Relaxed structures from a DFT study of these cases:
- a regular Si-Si bond with added F near the interface of nitrided SiO2 on Si(001)
- a regular Si-Si bond near the interface of nitrided SiO2 on Si(001)

They can include metastable forms and reference structures, such as a clean host or a free molecule. Learned potentials proposed many of the starting structures, and made any amorphous part.

A periodic cell (FH5N9O79Si169, charge +1), relaxed in r2SCAN:
263
Lattice="12.1738 0 0 0 12.1738 0 0.1774 0.0424 29.7856" pbc="T T T"
O 0.759 5.774 0.133
O 4.873 9.85 0.173
O 7.224 2.594 0.311
Si 10.704 11.727 0.338
Si 1.621 0.292 0.372
Si 8.772 3.054 0.558
O 1.305 3.417 0.643
Si 4.048 5.388 0.551
Si 10.779 7.881 0.603
Si 6.369 10.371 0.612
Si 5.79 1.916 0.667
Si 8.498 6.999 0.735
Si 3.427 9.282 0.727
Si 0.087 6.34 1.56
Si 9.801 1.264 1.735
Si 1.424 2.214 1.747
Si 10.951 9.879 1.812
Si 4.864 3.668 1.9
Si 8.622 4.967 1.889
Si 3.769 7.292 1.877
Si 7.359 8.649 1.906
Si 6.111 0.04 2.005
Si 2.427 10.938 1.969
Si 11.654 1.844 3.098
Si 10.572 5.44 3.091
Si 1.851 6.756 3.123
Si 8.037 0.618 3.215
Si 3.091 2.972 3.249
Si 6.748 4.324 3.196
Si 5.569 7.92 3.243
Si 9.175 9.287 3.248
Si 0.604 10.303 3.246
Si 4.249 11.641 3.3
Si 9.868 7.327 4.442
Si 0.044 0.028 4.526
Si 7.388 2.475 4.53
Si 11.067 3.647 4.521
Si 2.441 4.883 4.484
Si 6.159 6.105 4.598
Si 1.261 8.506 4.585
Si 4.907 9.76 4.569
Si 3.71 1.247 4.684
Si 8.587 11.03 4.659
Si 1.846 0.623 5.947
Si 5.584 1.857 5.943
Si 9.218 3.077 5.885
Si 0.675 4.274 5.911
Si 4.282 5.487 5.878
Si 8.04 6.719 5.864
Si 11.611 7.916 5.916
Si 3.095 9.133 5.926
Si 6.731 10.381 5.938
Si 10.439 11.614 5.956
Si 7.387 8.532 7.245
Si 6.148 0.024 7.306
Si 9.814 1.267 7.282
Si 1.274 2.466 7.293
Si 4.925 3.684 7.268
Si 8.611 4.902 7.256
Si 0.055 6.097 7.271
Si 3.701 7.299 7.273
Si 11.03 9.753 7.28
Si 2.482 10.961 7.277
Si 7.995 0.627 8.633
Si 3.11 3.064 8.646
Si 6.76 4.3 8.608
Si 10.419 5.506 8.639
Si 1.877 6.697 8.642
Si 5.552 7.913 8.604
Si 9.192 9.15 8.627
Si 0.681 10.343 8.645
Si 4.305 11.583 8.637
Si 11.628 1.867 8.652
Si 0.073 0.013 9.973
Si 3.7 1.23 9.999
Si 7.378 2.463 9.96
Si 11.038 3.699 10.004
Si 2.506 4.889 10.022
Si 6.148 6.107 9.994
Si 9.795 7.328 9.999
Si 1.279 8.518 10.011
Si 4.922 9.738 9.969
Si 8.588 10.969 9.991
Si 5.553 1.842 11.309
Si 9.2 3.093 11.32
Si 6.742 10.354 11.325
Si 10.435 11.569 11.326
Si 1.875 0.61 11.365
Si 0.686 4.267 11.387
Si 4.328 5.535 11.387
Si 7.97 6.699 11.357
Si 11.617 7.935 11.366
Si 3.113 9.114 11.362
Si 9.854 1.259 12.619
Si 4.977 3.672 12.659
Si 8.587 4.877 12.73
Si 12.245 6.114 12.716
Si 7.316 8.52 12.689
Si 11.012 9.768 12.732
Si 2.475 10.933 12.702
Si 6.125 12.183 12.67
Si 1.295 2.424 12.752
Si 3.725 7.353 12.813
Si 8.018 0.675 13.903
Si 3.196 3.042 14.017
Si 9.135 9.14 14.01
Si 4.287 11.555 14.042
Si 11.607 1.805 14.093
Si 6.751 4.273 14.083
Si 10.438 5.472 14.065
Si 1.849 6.714 14.13
Si 0.672 10.327 14.118
Si 5.574 7.976 14.188
Si 8.456 11.022 15.271
Si 3.751 1.217 15.389
Si 7.354 2.397 15.357
Si 2.556 4.832 15.363
Si 9.777 7.308 15.355
Si 11.071 3.68 15.455
Si 6.172 6.056 15.496
Si 12.239 12.142 15.494
Si 1.227 8.523 15.564
Si 4.96 9.875 15.553
Si 5.742 1.279 16.647
Si 9.248 2.84 16.648
H 10.896 9.594 16.625
Si 10.329 11.272 16.611
Si 1.858 0.894 16.75
Si 0.903 3.876 16.695
Si 4.189 5.816 16.736
Si 7.938 6.98 16.729
Si 6.594 11.218 16.716
Si 11.409 8.094 16.829
Si 3.205 8.885 16.817
F 9.878 1.362 17.016
O 3.714 7.349 17.039
O 7.283 8.507 17.023
O 1.345 2.383 17.25
H 5.582 1.834 18.017
O 0.749 4.892 17.954
O 2.297 12.14 18.029
O 8.888 3.454 18.131
O 4.251 5.161 18.233
N 9.99 11.142 18.287
O 0.419 10.407 18.438
N 7.205 10.82 18.361
Si 7.064 9.109 18.532
N 3.028 9.486 18.456
Si 1.964 10.775 18.845
Si 8.413 6.676 19.025
O 5.586 8.741 19.028
Si 8.512 11.677 19.082
O 8.302 1.132 19.19
Si 11.187 7.49 19.276
Si 11.239 10.527 19.326
O 8.145 8.272 19.427
Si 8.375 2.735 19.515
Si 0.858 5.237 19.528
O 7.171 5.796 19.545
Si 4.094 8.744 19.627
Si 3.828 5.596 19.747
N 9.967 6.219 19.664
O 0.446 6.813 19.669
O 6.89 3.246 19.958
O 3.737 7.199 19.955
O 2.352 4.997 20.08
N 10.987 8.994 20.142
O 11.897 4.364 20.279
O 1.969 11.018 20.437
O 11.338 11.714 20.431
Si 6.553 4.718 20.579
O 8.755 11.213 20.62
Si 10.381 4.808 20.703
O 4.957 4.928 20.696
N 9.407 3.313 20.79
O 4.067 9.632 20.984
Si 10.077 11.692 21.463
Si 2.932 10.576 21.665
Si 10.73 9 21.876
O 7.353 5.012 21.958
O 9.839 0.923 22.117
O 10.506 5.362 22.238
Si 9.303 2.423 22.322
O 9.424 8.168 22.31
O 3.482 11.948 22.306
O 10.456 10.499 22.456
O 12.04 8.473 22.661
O 2.18 9.697 22.776
O 7.833 2.255 23.02
O 5.851 0.505 23.096
O 10.366 3.042 23.348
Si 7.037 5.652 23.412
Si 10.994 4.514 23.541
O 5.442 5.507 23.476
Si 4.31 0.323 23.571
O 0.426 4.445 23.608
O 7.394 7.226 23.566
Si 0.974 9.112 23.661
Si 8.706 8.165 23.778
Si 6.99 1.24 23.991
O 2.892 5.25 24.019
O 3.858 1.779 24.158
O 8.374 9.665 24.319
O 7.95 0.1 24.565
O 7.795 4.791 24.555
O 1.464 7.92 24.629
O 0.398 10.293 24.585
Si 1.569 4.642 24.726
Si 4.368 5.432 24.652
H 9.6 7.523 24.734
O 4.145 11.398 24.747
O 10.376 5.07 24.919
O 10.302 11.443 25.091
O 6.19 1.968 25.239
Si 8.74 11.011 25.164
Si 4.629 2.463 25.445
O 4.656 4.085 25.506
O 4.527 6.793 25.508
O 1.877 3.293 25.553
Si 8.985 4.656 25.655
Si 11.678 10.93 25.758
O 1.077 5.649 25.867
O 5.36 9.393 25.891
Si 0.902 7.224 25.981
Si 4.352 10.65 26.15
O 11.505 7.465 26.225
O 9.07 3.154 26.252
Si 5.27 7.869 26.469
O 0.366 12.074 26.497
O 2.974 9.993 26.717
O 8.365 10.779 26.715
O 6.752 7.37 26.797
N 3.774 2.044 26.901
O 8.728 5.664 26.869
O 11.276 9.897 26.927
Si 2.294 2.938 27.081
O 1.704 7.757 27.262
O 9.222 8.214 27.271
Si 10.821 8.417 27.333
O 4.851 11.744 27.253
O 10.802 1.498 27.484
Si 8.155 7.023 27.497
Si 9.401 2.278 27.586
Si 2.871 8.733 27.744
Si 12.249 0.858 27.773
H 7.27 1.362 27.787
O 1.158 2.036 27.755
O 4.306 7.96 27.772
N 8.236 1.063 27.853
O 2.352 4.256 28.048
Si 4.212 0.845 28.051
Si 8.445 11.565 28.129
O 9.541 3.326 28.835
O 11.359 8.091 28.807
O 9.865 11.339 28.903
O 2.951 0.411 28.974
O 5.352 1.479 29.01
O 7.298 10.867 29.031
O 7.934 6.804 29.069
H 5.137 5.63 29.179
O 2.566 9.191 29.249
N 0.217 0.113 29.352
Si 2.105 4.707 29.604

A periodic cell (FH5N9O79Si169, charge +1), relaxed in r2SCAN:
263
Lattice="12.1738 0 0 0 12.1738 0 0.1774 0.0424 29.7856" pbc="T T T"
O 0.754 5.772 0.13
O 4.868 9.848 0.169
O 7.217 2.592 0.304
Si 10.696 11.73 0.334
Si 1.612 0.291 0.367
Si 8.764 3.056 0.548
Si 4.045 5.388 0.542
O 1.306 3.416 0.634
Si 10.778 7.878 0.594
Si 6.363 10.372 0.608
Si 5.783 1.914 0.66
Si 8.495 6.999 0.724
Si 3.424 9.278 0.725
Si 0.084 6.339 1.556
Si 9.795 1.268 1.727
Si 1.42 2.214 1.739
Si 10.948 9.877 1.8
Si 4.86 3.667 1.892
Si 8.618 4.967 1.88
Si 3.768 7.29 1.872
Si 7.356 8.649 1.896
Si 6.105 0.04 2
Si 2.42 10.936 1.961
Si 11.649 1.845 3.089
Si 10.57 5.436 3.082
Si 1.849 6.753 3.117
Si 8.032 0.617 3.206
Si 3.087 2.971 3.24
Si 6.744 4.322 3.185
Si 5.568 7.918 3.235
Si 9.174 9.284 3.237
Si 0.598 10.301 3.238
Si 4.242 11.64 3.291
Si 9.866 7.323 4.431
Si 0.039 0.028 4.515
Si 7.385 2.474 4.519
Si 11.064 3.645 4.514
Si 2.438 4.882 4.475
Si 6.157 6.103 4.588
Si 1.258 8.504 4.575
Si 4.904 9.759 4.557
Si 8.585 11.028 4.647
Si 3.704 1.245 4.673
Si 1.84 0.623 5.936
Si 5.579 1.854 5.927
Si 9.213 3.074 5.874
Si 0.674 4.271 5.903
Si 4.279 5.486 5.866
Si 8.039 6.713 5.851
Si 11.608 7.912 5.906
Si 3.093 9.132 5.913
Si 6.729 10.378 5.924
Si 10.436 11.611 5.945
Si 8.605 4.897 7.246
Si 7.386 8.527 7.227
Si 6.147 0.023 7.29
Si 9.811 1.265 7.271
Si 1.274 2.464 7.287
Si 4.92 3.679 7.25
Si 0.052 6.092 7.261
Si 3.699 7.299 7.259
Si 11.027 9.75 7.267
Si 2.479 10.961 7.262
Si 7.991 0.625 8.619
Si 11.624 1.867 8.641
Si 3.114 3.061 8.638
Si 6.75 4.291 8.593
Si 10.414 5.499 8.628
Si 1.877 6.696 8.627
Si 5.554 7.908 8.586
Si 9.189 9.144 8.611
Si 0.679 10.338 8.629
Si 4.302 11.582 8.618
Si 7.375 2.46 9.949
Si 4.922 9.736 9.943
Si 3.715 1.227 9.989
Si 11.033 3.695 9.998
Si 2.509 4.891 10.008
Si 6.134 6.096 9.975
Si 9.785 7.32 9.983
Si 1.274 8.514 9.996
Si 8.583 10.964 9.971
Si 0.073 12.185 9.953
Si 1.88 0.611 11.338
Si 5.568 1.83 11.314
Si 9.191 3.093 11.315
Si 7.956 6.675 11.331
Si 11.607 7.927 11.348
Si 3.121 9.102 11.335
Si 6.736 10.35 11.304
Si 10.432 11.565 11.299
Si 0.686 4.28 11.368
Si 4.321 5.537 11.385
Si 9.85 1.249 12.596
Si 4.99 3.672 12.65
Si 7.275 8.49 12.639
Si 1.317 2.436 12.715
Si 8.585 4.876 12.732
Si 12.233 6.113 12.711
Si 10.987 9.761 12.702
Si 2.5 10.932 12.657
Si 6.157 12.168 12.681
Si 3.698 7.354 12.816
Si 8.06 0.651 13.937
Si 9.086 9.097 13.943
Si 11.605 1.861 14.035
Si 3.204 3.056 13.999
Si 0.69 10.299 14.043
Si 4.296 11.55 14.028
Si 6.756 4.265 14.09
Si 10.434 5.479 14.072
Si 1.809 6.74 14.144
Si 5.555 7.969 14.178
Si 0.25 0.044 15.29
Si 2.546 4.843 15.341
Si 9.765 7.325 15.341
Si 8.436 10.936 15.259
Si 3.804 1.235 15.362
Si 7.393 2.392 15.362
Si 11.073 3.683 15.456
Si 6.158 6.056 15.495
Si 4.927 9.864 15.549
Si 1.144 8.558 15.584
H 11.327 11.643 16.285
Si 5.779 1.271 16.635
Si 1.927 0.911 16.718
Si 9.291 2.78 16.666
Si 0.913 3.866 16.673
Si 4.166 5.824 16.724
Si 7.931 6.979 16.716
Si 10.175 10.495 16.744
Si 6.571 11.191 16.715
Si 11.262 8.317 16.84
Si 3.152 8.888 16.811
F 9.916 1.321 16.994
O 3.663 7.351 17.018
O 7.288 8.512 17.023
O 1.369 2.374 17.224
O 0.754 4.863 17.939
H 5.591 1.818 18.005
O 2.291 12.122 17.986
O 8.911 3.417 18.137
O 4.226 5.167 18.218
N 7.152 10.805 18.374
N 9.902 10.962 18.355
Si 7.031 9.09 18.538
N 2.994 9.48 18.455
O 0.39 10.437 18.479
Si 1.946 10.784 18.844
Si 8.398 6.661 19.014
O 5.549 8.709 19.004
Si 8.467 11.637 19.116
O 8.313 1.1 19.189
Si 11.161 7.49 19.261
O 8.107 8.25 19.437
Si 11.216 10.484 19.383
Si 8.381 2.706 19.515
Si 0.843 5.23 19.506
O 7.156 5.763 19.509
O 0.428 6.806 19.615
Si 4.062 8.732 19.619
Si 3.809 5.586 19.738
N 9.947 6.208 19.657
O 6.892 3.22 19.951
O 3.709 7.188 19.957
O 2.333 4.99 20.074
N 11.002 8.959 20.199
O 11.882 4.361 20.263
O 1.975 11.056 20.43
O 11.264 11.716 20.435
Si 6.544 4.697 20.557
Si 10.368 4.797 20.695
O 4.946 4.908 20.672
O 8.679 11.212 20.673
N 9.402 3.294 20.796
O 4.048 9.628 20.972
Si 10.021 11.674 21.492
Si 2.925 10.585 21.657
O 7.34 5.014 21.935
Si 10.725 8.973 21.918
O 9.812 0.907 22.154
O 10.499 5.352 22.228
Si 9.292 2.416 22.333
O 9.417 8.143 22.344
O 3.487 11.948 22.304
O 10.439 10.482 22.472
O 12.024 8.454 22.723
O 2.155 9.708 22.757
O 7.819 2.262 23.032
O 5.849 0.496 23.11
O 10.359 3.039 23.353
Si 7.021 5.648 23.392
Si 10.989 4.51 23.533
O 5.429 5.479 23.462
Si 4.306 0.322 23.575
O 0.422 4.437 23.597
O 7.352 7.228 23.551
Si 0.981 9.117 23.68
Si 8.668 8.155 23.794
Si 6.985 1.24 24.002
O 2.885 5.25 24.019
O 3.856 1.78 24.157
O 8.35 9.663 24.322
O 7.795 4.8 24.535
O 7.952 0.104 24.574
Si 4.363 5.426 24.647
O 1.505 7.935 24.643
O 0.411 10.299 24.605
Si 1.56 4.64 24.719
O 4.122 11.396 24.748
H 9.53 7.503 24.771
O 10.375 5.074 24.911
O 10.297 11.423 25.095
O 6.183 1.966 25.25
Si 8.732 11.005 25.168
Si 4.622 2.463 25.447
O 1.867 3.294 25.55
O 4.647 4.084 25.51
O 4.539 6.79 25.495
Si 8.98 4.662 25.64
Si 11.678 10.932 25.768
O 1.058 5.651 25.852
O 5.351 9.396 25.881
Si 0.911 7.227 25.976
Si 4.339 10.647 26.148
O 9.06 3.159 26.24
O 11.514 7.494 26.203
Si 5.273 7.87 26.458
O 0.358 12.089 26.494
O 2.965 9.983 26.719
O 8.355 10.775 26.718
O 6.76 7.386 26.784
N 3.762 2.042 26.9
O 8.724 5.668 26.855
O 11.285 9.91 26.95
Si 2.286 2.942 27.078
O 4.84 11.742 27.25
O 1.71 7.735 27.271
O 9.231 8.216 27.271
Si 10.829 8.423 27.33
O 10.793 1.507 27.482
Si 8.159 7.029 27.487
Si 9.39 2.285 27.575
Si 2.872 8.72 27.744
Si 12.24 0.869 27.772
N 8.226 1.067 27.839
H 7.261 1.363 27.763
O 1.149 2.047 27.759
O 4.311 7.954 27.764
Si 4.202 0.843 28.047
O 2.348 4.264 28.039
Si 8.435 11.57 28.126
O 9.527 3.332 28.824
O 11.367 8.072 28.799
O 9.854 11.347 28.901
O 2.941 0.408 28.969
O 5.342 1.476 29.006
O 7.287 10.876 29.029
O 7.932 6.804 29.058
H 5.135 5.63 29.172
O 2.565 9.179 29.248
N 0.208 0.117 29.348
Si 2.102 4.709 29.597

A periodic cell (FH5N9O79Si169, net moment 1 μB), relaxed in r2SCAN:
263
Lattice="12.1738 0 0 0 12.1738 0 0.1774 0.0424 29.7856" pbc="T T T"
O 0.755 5.774 0.129
O 4.867 9.852 0.165
O 7.217 2.598 0.298
Si 10.695 11.736 0.335
Si 1.612 0.295 0.368
Si 8.764 3.061 0.547
Si 4.045 5.392 0.544
O 1.308 3.415 0.628
Si 10.781 7.881 0.594
Si 6.362 10.377 0.609
Si 5.784 1.919 0.659
Si 8.498 7.003 0.723
Si 3.424 9.281 0.725
Si 0.085 6.34 1.558
Si 9.795 1.274 1.727
Si 1.42 2.218 1.741
Si 10.949 9.882 1.798
Si 4.861 3.671 1.893
Si 8.619 4.972 1.881
Si 3.768 7.294 1.873
Si 7.357 8.652 1.893
Si 6.107 0.046 1.998
Si 2.421 10.94 1.96
Si 11.649 1.852 3.091
Si 10.57 5.441 3.084
Si 1.849 6.76 3.117
Si 8.033 0.624 3.207
Si 3.087 2.978 3.242
Si 6.745 4.329 3.187
Si 5.569 7.924 3.234
Si 9.174 9.289 3.235
Si 0.598 10.308 3.238
Si 4.243 11.648 3.288
Si 9.868 7.33 4.432
Si 0.04 0.034 4.517
Si 7.386 2.48 4.521
Si 11.066 3.652 4.518
Si 2.439 4.889 4.477
Si 6.158 6.11 4.589
Si 1.258 8.512 4.576
Si 4.907 9.768 4.554
Si 8.587 11.034 4.647
Si 3.705 1.251 4.675
Si 1.841 0.631 5.939
Si 5.58 1.86 5.928
Si 9.214 3.081 5.879
Si 0.676 4.279 5.907
Si 4.28 5.494 5.868
Si 8.04 6.721 5.853
Si 11.61 7.92 5.908
Si 3.096 9.145 5.909
Si 6.731 10.385 5.925
Si 10.437 11.619 5.948
Si 8.607 4.906 7.25
Si 7.391 8.535 7.229
Si 6.149 0.029 7.291
Si 9.813 1.272 7.275
Si 1.276 2.472 7.291
Si 4.921 3.686 7.252
Si 0.053 6.102 7.264
Si 3.703 7.314 7.254
Si 11.029 9.758 7.271
Si 2.48 10.969 7.264
Si 7.992 0.63 8.623
Si 11.626 1.876 8.645
Si 3.117 3.069 8.641
Si 6.751 4.296 8.596
Si 10.415 5.509 8.632
Si 1.883 6.717 8.621
Si 5.558 7.916 8.586
Si 9.191 9.153 8.616
Si 0.681 10.349 8.634
Si 4.305 11.59 8.62
Si 4.929 9.743 9.943
Si 0.078 0.022 9.959
Si 3.715 1.233 9.995
Si 7.378 2.465 9.953
Si 11.036 3.706 10
Si 2.516 4.914 9.994
Si 6.136 6.103 9.976
Si 9.79 7.331 9.99
Si 1.277 8.526 10.003
Si 8.589 10.972 9.98
Si 1.882 0.622 11.345
Si 5.572 1.83 11.319
Si 9.196 3.09 11.317
Si 0.699 4.306 11.348
Si 7.958 6.68 11.332
Si 3.128 9.117 11.335
Si 6.74 10.356 11.309
Si 10.437 11.577 11.308
Si 4.322 5.545 11.386
Si 11.607 7.946 11.36
Si 9.861 1.258 12.611
Si 4.989 3.676 12.648
Si 7.276 8.494 12.642
Si 1.315 2.467 12.696
Si 8.588 4.875 12.727
Si 12.231 6.123 12.708
Si 10.99 9.778 12.719
Si 2.496 10.938 12.663
Si 6.167 12.172 12.694
Si 3.692 7.363 12.817
Si 9.086 9.1 13.945
Si 8.079 0.627 13.952
Si 11.642 1.876 14.018
Si 3.201 3.057 13.994
Si 4.294 11.563 14.029
Si 6.76 4.258 14.084
Si 10.433 5.474 14.07
Si 1.798 6.76 14.148
Si 0.697 10.334 14.054
Si 5.549 7.976 14.178
Si 0.302 0.106 15.265
Si 2.541 4.853 15.327
Si 9.758 7.318 15.333
Si 8.41 10.906 15.286
Si 3.812 1.246 15.371
Si 7.415 2.387 15.353
Si 11.084 3.678 15.45
Si 6.151 6.05 15.484
Si 1.111 8.572 15.596
Si 4.909 9.869 15.55
H 11.3 11.482 16.185
Si 5.798 1.278 16.621
Si 1.932 0.926 16.696
Si 9.306 2.77 16.659
Si 0.92 3.87 16.667
Si 4.157 5.828 16.712
Si 7.921 6.974 16.702
Si 10.164 10.473 16.743
Si 6.551 11.191 16.712
Si 3.131 8.888 16.801
Si 11.219 8.301 16.854
F 9.911 1.308 16.994
O 3.66 7.355 17.016
O 7.247 8.489 17.02
O 1.396 2.393 17.232
O 0.755 4.873 17.933
H 5.608 1.833 17.988
O 2.287 12.122 17.966
O 8.913 3.406 18.133
O 4.219 5.17 18.209
N 7.139 10.797 18.374
N 9.893 10.966 18.37
Si 7.02 9.083 18.531
N 2.986 9.482 18.451
O 0.384 10.429 18.485
Si 1.938 10.792 18.826
Si 8.394 6.655 18.998
O 5.545 8.701 19.025
Si 8.463 11.622 19.111
O 8.299 1.09 19.198
Si 11.155 7.478 19.248
O 8.103 8.242 19.425
Si 11.204 10.484 19.376
Si 8.376 2.693 19.505
Si 0.837 5.224 19.501
O 7.147 5.763 19.498
O 0.418 6.795 19.634
Si 4.049 8.729 19.611
Si 3.799 5.585 19.728
N 9.935 6.194 19.656
O 6.89 3.218 19.947
O 3.692 7.185 19.955
O 2.328 4.981 20.073
N 10.995 8.949 20.195
O 11.877 4.347 20.255
O 1.978 11.077 20.415
Si 6.538 4.697 20.542
O 11.263 11.698 20.455
Si 10.361 4.788 20.682
O 4.94 4.909 20.665
O 8.661 11.213 20.681
N 9.398 3.281 20.793
O 4.03 9.618 20.973
Si 10.009 11.662 21.492
Si 2.913 10.59 21.641
O 7.333 5.015 21.925
Si 10.713 8.964 21.906
O 9.809 0.893 22.168
O 10.497 5.342 22.22
Si 9.293 2.405 22.324
O 9.408 8.128 22.343
O 3.482 11.946 22.304
O 10.416 10.466 22.477
O 12.007 8.448 22.729
O 2.132 9.723 22.746
O 7.819 2.258 23.033
O 5.845 0.494 23.109
O 10.355 3.03 23.351
Si 7.018 5.645 23.381
Si 10.986 4.502 23.522
O 5.425 5.473 23.459
Si 4.301 0.32 23.569
O 0.419 4.431 23.595
O 7.342 7.225 23.556
Si 0.967 9.12 23.669
Si 8.663 8.149 23.791
Si 6.984 1.237 23.997
O 2.882 5.253 24.019
O 3.852 1.779 24.154
O 8.344 9.655 24.328
O 7.793 4.798 24.526
O 7.941 0.098 24.578
Si 4.362 5.425 24.644
O 1.505 7.942 24.635
O 0.404 10.296 24.609
Si 1.556 4.642 24.715
O 4.119 11.4 24.75
H 9.521 7.496 24.772
O 10.375 5.069 24.903
O 10.29 11.423 25.099
O 6.18 1.965 25.247
Si 8.726 11 25.166
Si 4.62 2.462 25.442
O 1.866 3.298 25.55
O 4.644 4.083 25.509
O 4.542 6.789 25.493
Si 8.979 4.661 25.63
O 1.053 5.656 25.846
Si 11.672 10.933 25.769
O 5.349 9.397 25.881
Si 0.911 7.234 25.966
Si 4.339 10.65 26.148
O 9.056 3.162 26.238
O 11.515 7.501 26.198
Si 5.273 7.871 26.456
O 0.353 12.092 26.493
O 2.966 9.987 26.721
O 8.352 10.774 26.719
O 8.723 5.67 26.844
O 6.76 7.391 26.788
N 3.761 2.043 26.897
O 11.283 9.914 26.956
Si 2.286 2.945 27.077
O 1.711 7.737 27.263
O 9.233 8.216 27.272
Si 10.831 8.425 27.33
O 4.84 11.744 27.25
O 10.793 1.514 27.481
Si 8.161 7.028 27.485
Si 9.388 2.289 27.573
Si 2.872 8.721 27.742
Si 12.239 0.872 27.772
N 8.226 1.07 27.835
H 7.261 1.365 27.755
O 1.148 2.049 27.755
O 4.31 7.954 27.761
Si 4.201 0.846 28.046
O 2.348 4.267 28.038
Si 8.434 11.573 28.125
O 9.526 3.337 28.821
O 11.371 8.069 28.797
O 9.853 11.354 28.9
O 2.939 0.413 28.967
O 5.341 1.482 29.004
O 7.286 10.882 29.028
O 7.939 6.798 29.055
H 5.132 5.633 29.17
O 2.564 9.177 29.246
N 0.207 0.122 29.347
Si 2.104 4.712 29.597
